Relaxed point defects in InTiS2 (R-3m)

Each is one defect in a periodic cell, named by the atoms that it adds and removes. Nearby atoms may have rearranged, and its site needn't be the most stable one. Unless it was free, the lattice is the bulk crystal's, which may come from another functional.

One In vacancy (In11S24Ti12), relaxed in r2SCAN:
47
Lattice="5.082 -8.8023 0 1.694 6.8463 8.5934 -11.8581 16.6267 17.1868" pbc="T T T"
S 3.365 -5.845 2.812
S 1.705 -2.932 2.788
S -0.004 0.039 2.786
Ti 1.692 -0.942 4.207
Ti -0.007 1.973 4.244
Ti 3.388 -3.898 4.274
S 3.356 -1.93 5.688
S 1.667 0.977 5.7
S -0.024 3.905 5.745
In 1.508 0.96 8.56
In -0.404 3.358 8.57
In -3.219 4.371 8.592
In -5.078 6.867 8.588
In -1.844 7.157 8.596
In 4.105 2.565 8.992
S -0.007 3.921 11.409
S -3.39 3.94 11.478
S -5.089 6.852 11.506
S -1.727 6.862 11.454
S -6.768 9.78 11.464
S -3.406 9.781 11.456
Ti 1.691 2.96 12.85
Ti 0.02 5.899 12.824
Ti -3.403 5.871 12.948
Ti -5.074 8.811 12.921
Ti -1.704 8.814 12.889
Ti -6.761 11.759 12.882
S -1.656 4.909 14.318
S 1.705 4.919 14.265
S 0.007 7.831 14.293
S -5.059 10.793 14.315
S -1.697 10.794 14.307
S -3.376 7.85 14.363
In -7.483 9.206 16.78
In -0.163 7.405 17.179
In -2.978 8.418 17.201
In -4.889 10.819 17.211
In -6.62 13.421 17.175
S -8.441 16.669 20.025
S -5.051 10.795 20.071
S -6.738 13.702 20.084
Ti -6.771 15.669 21.497
Ti -8.458 18.6 21.526
Ti -5.074 12.712 21.564
S -5.087 14.703 22.984
S -6.749 17.616 22.959
S -8.461 20.534 22.985
